Relaxed crystal structures

SrPtCd (Pnma), relaxed in r2SCAN:
{"group": "Pnma", "cell": {"a": 7.545, "b": 4.483, "c": 8.608}, "sites": [["Sr", "4c", 0.0287, 0.25, 0.1812], ["Pt", "4c", 0.2711, 0.25, 0.8782], ["Cd", "4c", 0.1444, 0.25, 0.5664]]}
